Relaxed surfaces of Al2Ga3Sc (P4/mmm)

Miller indices refer to the conventional cell with roughly a = 4.1 Å, c = 12.2 Å. A slab's termination, or an adsorbate's site, needn't be the most stable one. Unless it was free, the lattice is the bulk crystal's, which may come from another functional.

A (001) slab (4 Al, 6 Ga and 2 Sc atoms), relaxed in r2SCAN with the first 4 atoms held:
12
Lattice="4.0605 0 0 0 4.0605 0 0 0 25.1162" pbc="T T F"
Al 2.03 2.03 11.522
Sc 0 0 11.562
Ga 2.03 0 13.556
Ga 0 2.03 13.556
Al 2.03 2.03 7.312
Al 0 0 7.472
Ga 2.03 0 9.441
Ga 0 2.03 9.441
Sc 0 0 15.549
Al 2.03 2.03 15.615
Ga 2.03 0 17.659
Ga 0 2.03 17.659

A (001) slab (8 Al, 12 Ga and 4 Sc atoms), relaxed in r2SCAN:
24
Lattice="4.0605 0 0 0 8.121 0 0 0 27.1129" pbc="T T F"
Al 2.03 6.185 7.473
Al 0 8.019 7.84
Ga 2.03 4.116 9.241
Ga 0 2.1 9.308
Ga 0 6.014 9.579
Ga 2.03 8.105 9.603
Al 2.03 2.041 11.425
Sc 0 4.026 11.503
Al 2.03 6.066 11.516
Sc 0 0.024 11.632
Ga 2.03 4.064 13.506
Ga 2.03 0.004 13.607
Ga 0 2.026 13.555
Ga 0 6.087 13.558
Sc 0 4.085 15.481
Al 2.03 2.005 15.597
Sc 0 8.087 15.61
Al 2.03 6.102 15.688
Ga 0 1.954 17.534
Ga 2.03 4.044 17.51
Ga 0 6.161 17.805
Ga 2.03 0.055 17.872
Al 0 3.958 19.273
Al 2.03 2.125 19.639

A (113) slab (20 Al, 30 Ga and 10 Sc atoms), relaxed in r2SCAN:
60
Lattice="5.7424 0 0 2.8712 14.9449 0 0 0 24.3323" pbc="T T F"
Ga 1.423 4.128 7.181
Ga 4.321 4.129 7.181
Al 2.872 6.649 7.176
Al 5.742 1.753 7.268
Sc 5.744 6.606 7.428
Ga 4.325 9.162 7.396
Ga 7.165 9.162 7.399
Ga 4.342 13.991 7.409
Ga 7.145 13.991 7.408
Sc 2.871 1.58 7.479
Al 5.744 11.53 7.609
Al 2.872 11.646 7.569
Al 5.743 4.858 9.629
Ga 1.439 2.494 9.712
Ga 4.303 2.494 9.712
Sc 2.871 4.982 9.729
Ga 1.457 7.517 9.742
Ga 4.288 7.516 9.741
Al 5.743 14.909 9.839
Sc 5.743 0.031 9.869
Al 2.872 9.943 9.864
Al 5.743 9.962 9.903
Ga 4.318 12.448 9.871
Ga 7.167 12.448 9.872
Al 2.872 3.326 12.089
Sc 5.743 3.32 12.065
Ga 1.457 5.864 12.113
Ga 4.285 5.863 12.114
Ga 1.436 0.853 12.166
Ga 4.307 0.853 12.166
Al 2.871 8.325 12.166
Al 5.742 8.325 12.166
Ga 4.285 10.787 12.219
Ga 7.2 10.788 12.219
Al 2.87 13.325 12.243
Sc 5.741 13.331 12.267
Al 5.742 6.688 14.43
Sc 2.871 1.675 14.464
Al 5.742 1.742 14.493
Ga 1.424 4.203 14.462
Ga 4.317 4.203 14.46
Al 2.871 6.708 14.469
Ga 4.286 9.134 14.59
Ga 7.197 9.135 14.591
Sc 2.871 11.669 14.604
Ga 4.303 14.157 14.62
Ga 7.181 14.157 14.62
Al 5.742 11.793 14.703
Al 5.741 5.121 16.723
Al 2.871 5.005 16.763
Sc 5.742 0.126 16.853
Ga 1.4 2.66 16.924
Ga 4.34 2.66 16.924
Ga 4.32 7.489 16.933
Ga 7.16 7.489 16.937
Sc 5.741 10.045 16.904
Al 5.743 14.898 17.064
Al 2.87 10.002 17.156
Ga 4.32 12.523 17.151
Ga 7.164 12.522 17.151

A (112) slab (32 Al, 48 Ga and 16 Sc atoms), relaxed in r2SCAN:
96
Lattice="5.7424 0 0 0 26.9912 0 0 0 25.2933" pbc="T T F"
Ga 1.474 4.46 7.589
Ga 4.268 4.46 7.589
Al 0 15.558 7.638
Al 0 2.201 7.798
Sc 2.871 15.62 7.762
Sc 2.871 2.068 8.102
Ga 1.469 13.259 8.295
Ga 4.273 13.259 8.295
Ga 1.423 26.679 8.503
Ga 4.319 26.679 8.503
Ga 1.492 22.082 8.774
Ga 4.251 22.082 8.774
Al 2.871 24.434 8.837
Al 2.871 10.943 8.929
Al 0 11.059 8.888
Al 0 24.414 8.979
Al 0 6.131 9.066
Al 0 19.68 9.091
Ga 1.469 8.621 9.295
Ga 4.274 8.621 9.295
Sc 2.871 19.606 9.274
Sc 2.871 5.985 9.61
Ga 1.423 17.178 9.592
Ga 4.32 17.178 9.592
Ga 1.415 3.477 10.099
Ga 4.327 3.477 10.099
Al 2.871 14.741 10.468
Sc 0 14.778 10.506
Al 2.871 1.026 10.727
Sc 0 1.082 10.743
Ga 1.439 12.358 10.955
Ga 4.303 12.358 10.955
Al 2.871 23.1 11.129
Ga 1.477 25.583 11.222
Ga 4.266 25.583 11.222
Al 0 9.805 11.407
Ga 1.358 20.898 11.41
Ga 4.384 20.898 11.41
Al 2.871 10.043 11.506
Al 0 23.281 11.628
Ga 1.511 7.368 11.757
Ga 4.231 7.368 11.757
Sc 0 18.422 11.83
Al 2.871 18.441 11.868
Sc 0 4.871 12.088
Al 2.871 4.788 12.167
Ga 1.451 16.062 12.489
Ga 4.292 16.062 12.489
Ga 1.42 2.377 12.804
Ga 4.322 2.377 12.804
Al 0 13.652 13.126
Sc 2.871 13.568 13.205
Al 0 -0.002 13.426
Sc 2.871 0.017 13.463
Ga 1.36 11.071 13.537
Ga 4.382 11.071 13.537
Al 2.871 22.149 13.665
Al 0 8.396 13.787
Al 2.871 8.634 13.887
Ga 1.513 24.532 13.883
Ga 4.23 24.532 13.883
Ga 1.395 19.847 14.071
Ga 4.348 19.847 14.071
Al 0 22.331 14.165
Ga 1.432 6.081 14.338
Ga 4.311 6.081 14.338
Sc 2.871 17.357 14.55
Al 0 17.413 14.566
Al 0 3.698 14.825
Sc 2.871 3.661 14.788
Ga 1.456 14.962 15.194
Ga 4.287 14.962 15.194
Ga 1.448 1.261 15.701
Ga 4.294 1.261 15.701
Sc 0 12.454 15.683
Ga 1.403 9.818 15.998
Ga 4.34 9.818 15.998
Sc 0 25.824 16.019
Al 2.871 12.308 16.227
Al 2.871 25.75 16.202
Al 2.871 21.016 16.314
Al 2.871 7.38 16.405
Al 0 7.496 16.364
Al 0 20.996 16.456
Ga 1.38 23.348 16.519
Ga 4.363 23.348 16.519
Ga 1.448 18.751 16.79
Ga 4.294 18.751 16.79
Ga 1.402 5.18 16.998
Ga 4.34 5.18 16.998
Sc 0 16.371 17.191
Sc 0 2.819 17.531
Al 2.871 16.238 17.495
Al 2.871 2.881 17.655
Ga 1.397 13.979 17.704
Ga 4.346 13.979 17.704

A (100) slab (12 Al, 18 Ga and 6 Sc atoms), relaxed in r2SCAN with the first 12 atoms held:
36
Lattice="4.0605 0 0 0 12.2129 0 0 0 25.0513" pbc="T T F"
Al 0 0 11.511
Ga 2.03 1.997 11.511
Sc 0 4.112 11.511
Ga 2.03 6.106 11.511
Sc 0 8.101 11.511
Ga 2.03 10.216 11.511
Al 2.03 0 13.541
Ga 0 1.997 13.541
Al 2.03 4.072 13.541
Ga 0 6.106 13.541
Al 2.03 8.141 13.541
Ga 0 10.216 13.541
Al 0 0 7.415
Ga 2.03 1.877 7.441
Sc 0 4.03 7.431
Ga 2.03 6.106 7.395
Sc 0 8.183 7.431
Ga 2.03 10.336 7.441
Al 2.03 4.094 9.437
Ga 0 6.106 9.389
Al 2.03 8.119 9.437
Al 2.03 0 9.504
Ga 0 2.016 9.481
Ga 0 10.197 9.481
Al 0 0 15.53
Sc 0 4.103 15.56
Ga 2.03 6.106 15.559
Sc 0 8.11 15.56
Ga 2.03 2.017 15.657
Ga 2.03 10.196 15.657
Al 2.03 0 17.592
Ga 0 1.954 17.696
Al 2.03 4.251 17.688
Ga 0 6.106 17.708
Al 2.03 7.962 17.688
Ga 0 10.258 17.696

A (001) slab (4 Al, 6 Ga and 2 Sc atoms), relaxed in RPBE with the first 6 atoms held:
12
Lattice="4.1577 0 0 0 4.1577 0 0 0 25.3014" pbc="T T F"
Al 2.079 2.079 6.042
Al 0 0 6.225
Ga 2.079 0 8.238
Ga 0 2.079 8.238
Sc 0 0 10.398
Al 2.079 2.079 10.359
Ga 2.079 0 12.431
Ga 0 2.079 12.431
Sc 0 0 14.447
Al 2.079 2.079 14.517
Ga 2.079 0 16.621
Ga 0 2.079 16.621

A (001) slab with H added as an adsorbate (16 Al, 24 Ga, 1 H and 8 Sc atoms), relaxed in RPBE with the first 24 atoms held:
49
Lattice="8.3154 0 0 0 8.3154 0 0 0 25.3014" pbc="T T F"
Ga 2.079 0 6.189
Ga 6.237 0 6.189
Ga 0 2.079 6.189
Ga 4.158 2.079 6.189
Ga 2.079 4.158 6.189
Ga 6.237 4.158 6.189
Ga 0 6.237 6.189
Ga 4.158 6.237 6.189
Al 2.079 2.079 8.294
Al 6.237 2.079 8.294
Al 2.079 6.237 8.294
Al 6.237 6.237 8.294
Sc 0 0 8.362
Sc 4.158 0 8.362
Sc 0 4.158 8.362
Sc 4.158 4.158 8.362
Ga 2.079 0 10.38
Ga 6.237 0 10.38
Ga 0 2.079 10.38
Ga 4.158 2.079 10.38
Ga 2.079 4.158 10.38
Ga 6.237 4.158 10.38
Ga 0 6.237 10.38
Ga 4.158 6.237 10.38
Sc 4.155 0.001 12.437
Sc 0.003 4.16 12.357
Sc 4.157 4.158 12.438
Sc 0.004 8.313 12.359
Al 2.084 2.081 12.498
Al 6.239 2.079 12.486
Al 2.063 6.236 12.486
Al 6.248 6.238 12.497
Ga 2.053 0.021 14.491
Ga 0 2.086 14.512
Ga 2.044 4.145 14.489
Ga 6.337 4.184 14.454
Ga 4.132 6.24 14.547
Ga 6.336 8.298 14.46
Ga 4.199 2.082 14.608
Ga 0.012 6.248 14.669
Al 4.179 4.203 16.379
Al 4.19 8.28 16.383
Al 0.78 0.63 16.742
Al 6.326 2.092 16.658
Al 2.004 6.234 16.731
Al 0.786 3.542 16.751
Al 6.819 4.927 16.998
Al 6.816 7.57 17.006
H 1.377 2.083 17.628

A (001) slab with H added as an adsorbate (16 Al, 24 Ga, 1 H and 8 Sc atoms), relaxed in RPBE with the first 24 atoms held:
49
Lattice="8.3154 0 0 0 8.3154 0 0 0 25.3014" pbc="T T F"
Al 2.079 2.079 6.042
Al 6.237 2.079 6.042
Al 2.079 6.237 6.042
Al 6.237 6.237 6.042
Al 0 0 6.225
Al 4.158 0 6.225
Al 0 4.158 6.225
Al 4.158 4.158 6.225
Ga 2.079 0 8.238
Ga 6.237 0 8.238
Ga 0 2.079 8.238
Ga 4.158 2.079 8.238
Ga 2.079 4.158 8.238
Ga 6.237 4.158 8.238
Ga 0 6.237 8.238
Ga 4.158 6.237 8.238
Sc 0 0 10.398
Sc 4.158 0 10.398
Al 2.079 2.079 10.359
Al 6.237 2.079 10.359
Sc 0 4.158 10.398
Sc 4.158 4.158 10.398
Al 2.079 6.237 10.359
Al 6.237 6.237 10.359
Ga 2.067 0.016 12.426
Ga 6.248 0.016 12.426
Ga 4.158 2.079 12.412
Ga 2.067 4.142 12.426
Ga 6.248 4.142 12.426
Ga 0 6.237 12.446
Ga 4.158 6.237 12.411
Ga 0 2.079 12.469
Sc 4.158 0.003 14.389
Sc 4.158 4.155 14.389
Sc 0 0.024 14.49
Sc 0 4.133 14.49
Al 2.083 6.237 14.468
Al 6.232 6.237 14.468
Al 2.106 2.079 14.624
Al 6.21 2.079 14.624
Ga 2.127 4.267 16.576
Ga 6.188 4.267 16.576
Ga 0 6.237 16.632
Ga 4.158 6.237 16.598
Ga 2.127 8.206 16.576
Ga 6.188 8.206 16.576
Ga 0 2.079 16.656
Ga 4.158 2.079 16.671
H 0 2.079 18.232
